Relaxed point defects in GaAlO3 (R3c)

Each is one defect in a periodic cell, named by the atoms that it adds and removes. Nearby atoms may have rearranged, and its site needn't be the most stable one. Unless it was free, the lattice is the bulk crystal's, which may come from another functional.

One O vacancy (Al24Ga24O71), relaxed in HSE06:
119
Lattice="0 5.6213 -8.786 -9.7364 -2.8107 4.393 2.4341 7.0267 8.786" pbc="T T T"
Al 0.009 5.621 -6.818
O -5.665 4.376 -5.527
O -0.806 4.381 -5.525
O -3.378 5.553 -5.529
O -0.666 6.969 -5.521
Al -2.438 4.209 -4.622
Ga -4.868 5.627 -4.07
Ga 0 5.599 -4.064
O -6.493 2.968 -3.335
O -1.629 2.967 -3.327
O -3.914 4.144 -3.335
O -1.757 5.538 -3.333
O 0.805 7.164 -3.31
Al -4.863 2.814 -2.436
Al -0.002 2.81 -2.42
Al -2.429 7.027 -2.429
Ga -7.303 4.215 -1.887
Ga -2.421 4.22 -1.869
Ga 0.011 8.423 -1.82
O -3.255 5.782 -1.152
O -5.678 1.562 -1.135
O -0.807 1.564 -1.123
O -8.257 2.736 -1.131
O -3.384 2.737 -1.131
O -5.549 4.125 -1.146
O -0.668 4.132 -1.127
O -8.111 5.768 -1.12
O -5.822 6.949 -1.139
O -0.963 6.95 -1.141
O -3.11 8.352 -1.144
O -0.804 9.993 -1.126
O 1.481 11.169 -1.122
Al -7.309 1.399 -0.227
Al -2.436 1.401 -0.23
Al -4.88 5.619 -0.245
Al 0.006 5.629 -0.141
Ga -4.888 2.794 0.3
Ga 0.007 2.815 0.319
Ga -7.289 7.038 0.322
Ga -2.439 7.028 0.315
Ga 0.008 11.235 0.343
O -4.106 4.372 1.036
O -1.527 5.532 1.032
O 0.686 6.963 1
O -6.493 0.158 1.063
O -1.625 0.169 1.07
O -8.782 1.319 1.061
O -3.911 1.339 1.066
O -6.631 2.721 1.061
O -1.749 2.749 1.091
O 0.794 4.355 1.079
O -6.356 5.546 1.061
O -4.2 6.94 1.063
O -1.631 8.584 1.067
O 0.955 9.752 1.073
Al -2.512 4.247 1.877
Al -4.864 0.001 1.969
Al -7.298 4.206 1.979
Al 0.009 8.34 1.963
Al -4.862 8.439 1.968
Ga -7.304 1.406 2.526
Ga -2.42 1.412 2.519
Ga -4.89 5.637 2.514
Ga -2.415 9.832 2.518
Ga -0.17 5.291 2.86
O -7.957 5.546 3.246
O -3.099 5.524 3.245
O -8.248 -0.083 3.254
O -5.532 1.328 3.256
O -8.101 2.962 3.265
O -3.189 3.01 3.25
O -5.808 4.142 3.255
O -0.796 7.143 3.268
O -5.672 7.194 3.265
O 1.484 8.344 3.262
O -3.383 8.356 3.257
O -0.67 9.736 3.266
O -5.54 9.753 3.26
Al -7.296 -1.405 4.159
Al -4.868 2.818 4.164
Al 0.055 2.76 4.239
Al -7.3 7.026 4.173
Al -2.426 7.033 4.155
Ga -7.313 4.215 4.726
Ga -2.456 4.22 4.72
Ga -4.866 8.431 4.715
Ga 0.002 8.422 4.704
O -4.05 1.577 5.439
O -1.467 2.756 5.426
O -1.622 5.765 5.45
O -3.909 6.946 5.45
O -8.78 -1.484 5.455
O -6.628 -0.078 5.456
O -6.345 2.738 5.459
O -4.196 4.135 5.453
O 0.687 4.119 5.473
O -6.49 5.783 5.454
O 0.951 6.944 5.466
O -6.624 8.348 5.459
O -1.756 8.34 5.461
Al -7.328 1.425 6.359
Al -4.873 5.625 6.364
Al 0.004 5.616 6.379
Ga -4.874 2.808 6.911
Ga -7.317 7.019 6.91
Ga -2.435 7.027 6.911
O -3.386 5.547 7.65
O -7.988 2.704 7.672
O -5.676 4.372 7.654
O -5.549 6.939 7.652
O -0.68 6.936 7.658
Al -7.313 4.204 8.551
Al -2.436 4.216 8.561
Ga -4.875 5.62 9.111
O -3.912 4.143 9.846
O -6.491 2.974 9.857
O -6.631 5.534 9.853
O -1.753 5.537 9.852
Ga -7.3 4.216 11.305
